Relaxed point defects in Rb2W2O7 (P-1)

Each is one defect in a periodic cell, named by the atoms that it adds and removes. Nearby atoms may have rearranged, and its site needn't be the most stable one. Unless it was free, the lattice is the bulk crystal's, which may come from another functional.

F in place of one O atom (FO41Rb12W12, charge +1), loosely relaxed in r2SCAN:
66
Lattice="7.0457 -7.2225 -0.1174 -6.6079 -4.6773 7.1379 -8.4656 -2.9187 -7.1181" pbc="T T T"
O -1.471 -9.393 -6.19
Rb -3.531 -7.32 -6.173
O -3.763 -10.615 -5.347
W -5.184 -3.736 -5.065
O -5.309 -5.468 -4.81
Rb -7.357 -7.285 -4.077
Rb -0.012 -7.089 -4.061
O -6.307 -10.245 -3.788
O -5.934 -2.828 -3.763
O -2.857 -7.426 -3.46
Rb -1.714 -10.318 -3.14
O -3.847 -12.069 -2.555
O -3.545 -4.776 -2.48
W -3.611 -6.507 -2.162
W -10.967 -6.578 -2.132
O -5.357 -7.073 -1.909
O 2.036 -6.948 -1.924
O -7.79 -12.645 -1.405
O -7.466 -5.315 -1.423
O -0.069 -5.183 -1.439
Rb -5.555 -10.219 -1.088
O -7.629 -8.205 -1.067
O -0.235 -8.075 -1.086
Rb -5.27 -2.912 -1.045
O -2.66 -6.795 -0.69
O 4.724 -6.687 -0.68
O -10.052 -6.864 -0.641
W -7.018 -13.92 -0.519
O -2.616 -9.465 -0.49
O -10.031 -9.547 -0.445
W -6.578 -6.431 -0.405
W 0.796 -6.31 -0.415
O -2.27 -2.174 -0.412
F -5.751 -12.674 0.313
W -8.824 -8.503 0.315
W -1.446 -8.395 0.286
O -5.406 -5.354 0.36
O 1.992 -5.259 0.351
W -1.199 -1.058 0.396
O -12.733 -8.045 0.591
O -5.361 -8.023 0.585
O 2.017 -7.942 0.562
Rb -2.703 -11.889 0.943
O -7.78 -6.743 0.979
O -0.403 -6.618 0.961
Rb -2.486 -4.634 1.012
O -7.957 -9.64 1.329
O -0.567 -9.519 1.304
O -0.205 -2.13 1.344
O -10.046 -7.868 1.84
O -2.673 -7.766 1.796
W 2.929 -8.245 2.047
W -4.416 -8.334 2.056
O -4.494 -10.071 2.339
O -4.201 -2.753 2.451
Rb -6.307 -4.532 2.995
O -5.167 -7.422 3.363
O -2.069 -11.972 3.681
O -1.736 -4.589 3.706
Rb -8.018 -7.737 3.975
Rb -0.687 -7.503 3.97
O -2.745 -9.327 4.673
W -2.835 -11.057 4.97
O -4.262 -4.184 5.269
Rb -4.485 -7.474 6.091
O -6.552 -5.338 6.09

F in place of one O atom (FO41Rb12W12, charge -1), loosely relaxed in r2SCAN:
66
Lattice="7.0457 -7.2225 -0.1174 -6.6079 -4.6773 7.1379 -8.4656 -2.9187 -7.1181" pbc="T T T"
Rb -3.469 -7.334 -6.071
O -1.488 -9.331 -6.021
O -8.607 -4.938 -5.743
O -3.812 -10.526 -5.274
W -5.174 -3.756 -5.055
O -5.264 -5.487 -4.745
Rb 0.003 -7.222 -4.172
Rb -7.369 -7.233 -4.071
O -6.304 -10.287 -3.791
O -5.905 -2.833 -3.748
O -2.791 -7.368 -3.377
Rb -1.754 -10.358 -3.234
O -3.848 -12.102 -2.457
O -3.508 -4.727 -2.415
W -10.956 -6.626 -2.106
W -3.587 -6.457 -2.103
O -5.339 -7.035 -1.922
O 2.046 -6.891 -1.92
O -7.487 -5.337 -1.427
O -0.087 -5.189 -1.432
Rb -5.644 -10.348 -1.053
O -7.604 -8.214 -1.066
O -0.25 -8.064 -1.108
Rb -5.164 -2.827 -1.017
O 4.755 -6.472 -0.72
W -7.139 -14.088 -0.566
O -10.037 -6.947 -0.606
O -2.674 -6.744 -0.605
O -9.962 -9.619 -0.454
O -2.63 -9.442 -0.517
W -6.569 -6.428 -0.405
W 0.81 -6.294 -0.401
O -2.379 -1.855 -0.353
F -5.832 -12.75 0.299
W -8.803 -8.528 0.315
W -1.444 -8.39 0.267
O -5.405 -5.33 0.338
O 1.934 -5.186 0.388
W -1.01 -0.849 0.382
O -5.33 -8.021 0.535
O 1.992 -7.862 0.53
O -12.716 -8.123 0.6
Rb -2.693 -11.913 0.89
Rb -2.269 -4.37 0.915
O -7.753 -6.754 0.983
O -0.416 -6.627 0.958
O -7.91 -9.649 1.325
O -0.568 -9.534 1.269
O -10.023 -7.917 1.849
O -2.675 -7.823 1.807
W -4.421 -8.391 2.018
W 2.951 -8.223 1.997
O -4.532 -10.139 2.218
O -4.154 -2.75 2.365
Rb -6.21 -4.532 3.069
O -5.203 -7.516 3.327
O -2.05 -11.988 3.666
O -1.7 -4.589 3.696
Rb -0.652 -7.571 3.94
Rb -8.017 -7.563 4.198
O -2.807 -9.317 4.499
W -2.813 -11.026 4.935
O -4.2 -4.289 5.22
O 0.564 -9.933 5.59
O -6.471 -5.641 5.917
Rb -4.417 -7.481 6.047

F in place of one O atom (FO41Rb12W12, atomic moments summing to 1 μB), loosely relaxed in r2SCAN:
66
Lattice="7.0457 -7.2225 -0.1174 -6.6079 -4.6773 7.1379 -8.4656 -2.9187 -7.1181" pbc="T T T"
O -1.527 -9.488 -6.179
Rb -3.493 -7.36 -6.139
O -3.784 -10.534 -5.314
W -5.176 -3.731 -5.075
O -5.283 -5.463 -4.79
Rb -7.329 -7.283 -4.074
Rb 0.004 -7.172 -4.145
O -6.295 -10.236 -3.795
O -5.918 -2.816 -3.77
O -2.821 -7.398 -3.422
Rb -1.716 -10.321 -3.189
O -3.811 -12.085 -2.521
O -3.515 -4.751 -2.438
W -10.915 -6.604 -2.131
W -3.592 -6.484 -2.133
O -5.34 -7.049 -1.911
O 2.031 -6.927 -1.933
O -7.779 -12.666 -1.519
O -7.469 -5.324 -1.414
O -0.087 -5.182 -1.437
Rb -5.567 -10.27 -1.069
O -7.599 -8.209 -1.054
O -0.243 -8.066 -1.103
Rb -5.246 -2.878 -1.037
O 4.734 -6.617 -0.729
W -7.002 -13.912 -0.595
O -10.016 -6.915 -0.623
O -2.665 -6.783 -0.646
O -2.617 -9.454 -0.502
O -9.981 -9.59 -0.436
W -6.565 -6.428 -0.395
W 0.802 -6.3 -0.418
O -2.372 -2.046 -0.315
F -5.713 -12.655 0.336
W -8.802 -8.513 0.324
W -1.439 -8.392 0.277
O 1.97 -5.218 0.349
O -5.399 -5.336 0.359
W -1.132 -1.02 0.428
O 2.008 -7.892 0.54
O -12.718 -8.067 0.582
O -5.327 -8.005 0.564
Rb -2.711 -11.91 0.906
O -7.753 -6.748 0.995
O -0.401 -6.625 0.957
Rb -2.419 -4.561 0.995
O -7.922 -9.634 1.346
O -0.556 -9.53 1.279
O -0.25 -2.194 1.376
O -10.027 -7.881 1.844
O -2.661 -7.793 1.808
W -4.407 -8.355 2.043
W 2.943 -8.211 2.019
O -4.51 -10.098 2.274
O -4.167 -2.724 2.417
Rb -6.261 -4.509 3.043
O -5.18 -7.463 3.351
O -2.078 -12.004 3.659
O -1.672 -4.601 3.695
Rb -0.666 -7.52 3.968
Rb -8.021 -7.646 4.066
O -2.777 -9.328 4.565
W -2.834 -11.05 4.933
O -4.178 -4.252 5.197
Rb -4.451 -7.445 6.071
O -6.577 -5.435 6.082

F in place of one O atom (FO41Rb12W12, charge +1), loosely relaxed in HSE06:
66
Lattice="7.0457 -7.2225 -0.1174 -6.6079 -4.6773 7.1379 -8.4656 -2.9187 -7.1181" pbc="T T T"
O -1.473 -9.396 -6.189
Rb -3.536 -7.32 -6.162
O -3.763 -10.621 -5.358
W -5.185 -3.727 -5.071
O -5.313 -5.451 -4.812
Rb -7.356 -7.273 -4.08
Rb -0.008 -7.079 -4.063
O -6.292 -10.24 -3.795
O -5.928 -2.829 -3.767
O -2.862 -7.426 -3.45
Rb -1.721 -10.33 -3.134
O -3.846 -12.084 -2.553
O -3.541 -4.792 -2.473
W -3.61 -6.514 -2.152
W -10.971 -6.585 -2.125
O -5.353 -7.071 -1.904
O 2.039 -6.945 -1.918
O -7.787 -12.651 -1.394
O -7.46 -5.322 -1.423
O -0.064 -5.188 -1.435
Rb -5.554 -10.213 -1.096
O -7.627 -8.201 -1.065
O -0.23 -8.072 -1.079
Rb -5.268 -2.91 -1.052
O -2.658 -6.799 -0.686
O 4.726 -6.693 -0.682
O -10.053 -6.866 -0.642
W -7.024 -13.924 -0.513
O -2.603 -9.46 -0.482
O -10.02 -9.539 -0.442
W -6.583 -6.436 -0.41
W 0.791 -6.316 -0.417
O -2.252 -2.174 -0.411
F -5.757 -12.676 0.315
W -8.819 -8.497 0.316
W -1.441 -8.389 0.291
O 1.98 -5.265 0.347
O -5.419 -5.359 0.352
W -1.193 -1.053 0.394
O -12.734 -8.04 0.591
O -5.364 -8.019 0.582
O 2.018 -7.937 0.562
Rb -2.703 -11.89 0.952
O -7.785 -6.747 0.971
O -0.406 -6.622 0.958
Rb -2.49 -4.64 1.021
O -7.964 -9.633 1.324
O -0.571 -9.512 1.303
O -0.206 -2.122 1.336
O -10.05 -7.87 1.833
O -2.677 -7.769 1.791
W -4.418 -8.328 2.046
W 2.931 -8.236 2.041
O -4.499 -10.058 2.331
O -4.202 -2.737 2.449
Rb -6.3 -4.519 2.988
O -5.164 -7.424 3.353
O -2.075 -11.974 3.685
O -1.752 -4.594 3.713
Rb -8.024 -7.754 3.975
Rb -0.689 -7.516 3.973
O -2.739 -9.345 4.675
W -2.834 -11.066 4.975
O -4.265 -4.179 5.281
Rb -4.479 -7.477 6.08
O -6.545 -5.334 6.092

F in place of one O atom (FO41Rb12W12, atomic moments summing to 1 μB), loosely relaxed in HSE06:
66
Lattice="7.0457 -7.2225 -0.1174 -6.6079 -4.6773 7.1379 -8.4656 -2.9187 -7.1181" pbc="T T T"
O -1.534 -9.482 -6.189
Rb -3.497 -7.362 -6.13
O -3.786 -10.538 -5.324
W -5.174 -3.726 -5.078
O -5.287 -5.45 -4.793
Rb -7.327 -7.269 -4.08
Rb 0.009 -7.155 -4.143
O -6.287 -10.232 -3.805
O -5.912 -2.819 -3.772
O -2.826 -7.395 -3.415
Rb -1.725 -10.332 -3.185
O -3.807 -12.101 -2.518
O -3.508 -4.764 -2.428
W -10.914 -6.612 -2.125
W -3.59 -6.488 -2.124
O -5.336 -7.044 -1.906
O 2.031 -6.921 -1.927
O -7.765 -12.675 -1.505
O -7.461 -5.33 -1.413
O -0.085 -5.189 -1.437
Rb -5.564 -10.263 -1.087
O -0.239 -8.065 -1.095
O -7.595 -8.205 -1.05
Rb -5.242 -2.877 -1.04
O 4.725 -6.619 -0.729
W -7.006 -13.928 -0.589
O -10.013 -6.917 -0.625
O -2.663 -6.784 -0.644
O -2.605 -9.45 -0.494
O -9.968 -9.586 -0.435
W -6.569 -6.432 -0.398
W 0.794 -6.303 -0.422
O -2.358 -2.041 -0.325
F -5.73 -12.66 0.332
W -8.797 -8.511 0.325
W -1.434 -8.389 0.282
O 1.954 -5.223 0.345
O -5.41 -5.342 0.355
W -1.128 -1.017 0.431
O 2.005 -7.89 0.541
O -12.713 -8.066 0.584
O -5.329 -8.005 0.562
Rb -2.713 -11.91 0.916
O -7.758 -6.751 0.986
O -0.407 -6.628 0.952
Rb -2.418 -4.553 1.004
O -7.927 -9.628 1.344
O -0.559 -9.522 1.279
O -0.248 -2.186 1.373
O -10.029 -7.886 1.837
O -2.665 -7.796 1.803
W -4.409 -8.352 2.036
W 2.943 -8.205 2.012
O -4.514 -10.087 2.27
O -4.173 -2.71 2.415
Rb -6.257 -4.495 3.037
O -5.176 -7.466 3.342
O -2.087 -11.998 3.662
O -1.676 -4.602 3.701
Rb -0.666 -7.537 3.97
Rb -8.027 -7.663 4.061
O -2.77 -9.337 4.576
W -2.836 -11.053 4.938
O -4.175 -4.25 5.21
Rb -4.454 -7.45 6.059
O -6.574 -5.431 6.086

F in place of one O atom (FO41Rb12W12, charge -1), loosely relaxed in HSE06:
66
Lattice="7.0457 -7.2225 -0.1174 -6.6079 -4.6773 7.1379 -8.4656 -2.9187 -7.1181" pbc="T T T"
Rb -3.474 -7.34 -6.061
O -1.499 -9.343 -6.033
O -8.61 -4.934 -5.748
O -3.818 -10.529 -5.284
W -5.174 -3.75 -5.061
O -5.268 -5.472 -4.748
Rb 0.005 -7.215 -4.178
Rb -7.366 -7.223 -4.075
O -6.299 -10.286 -3.798
O -5.898 -2.834 -3.754
O -2.8 -7.368 -3.368
Rb -1.761 -10.368 -3.237
O -3.844 -12.118 -2.458
O -3.504 -4.741 -2.406
W -10.955 -6.635 -2.101
W -3.588 -6.464 -2.093
O -5.336 -7.031 -1.916
O 2.049 -6.886 -1.912
O -7.481 -5.345 -1.425
O -0.082 -5.198 -1.43
Rb -5.64 -10.349 -1.063
O -7.6 -8.212 -1.062
O -0.246 -8.059 -1.102
Rb -5.159 -2.823 -1.021
O 4.756 -6.472 -0.72
W -7.135 -14.091 -0.566
O -10.033 -6.952 -0.609
O -2.673 -6.746 -0.602
O -2.617 -9.434 -0.512
O -9.949 -9.615 -0.45
W -6.574 -6.435 -0.408
W 0.804 -6.299 -0.401
O -2.368 -1.851 -0.353
F -5.833 -12.751 0.299
W -8.799 -8.522 0.316
W -1.439 -8.382 0.27
O -5.42 -5.336 0.335
O 1.92 -5.189 0.384
W -1.005 -0.848 0.381
O -5.331 -8.017 0.533
O 1.988 -7.856 0.532
O -12.717 -8.121 0.602
Rb -2.694 -11.914 0.897
Rb -2.272 -4.363 0.923
O -7.758 -6.757 0.978
O -0.421 -6.628 0.955
O -7.916 -9.639 1.326
O -0.571 -9.525 1.264
O -10.026 -7.92 1.841
O -2.676 -7.825 1.803
W -4.419 -8.386 2.008
W 2.95 -8.218 1.991
O -4.533 -10.127 2.212
O -4.16 -2.735 2.365
Rb -6.208 -4.52 3.069
O -5.196 -7.52 3.318
O -2.063 -11.986 3.673
O -1.708 -4.593 3.701
Rb -0.654 -7.583 3.945
Rb -8.019 -7.574 4.202
O -2.804 -9.329 4.502
W -2.813 -11.029 4.942
O -4.194 -4.29 5.228
O 0.571 -9.941 5.594
O -6.466 -5.632 5.927
Rb -4.417 -7.477 6.038
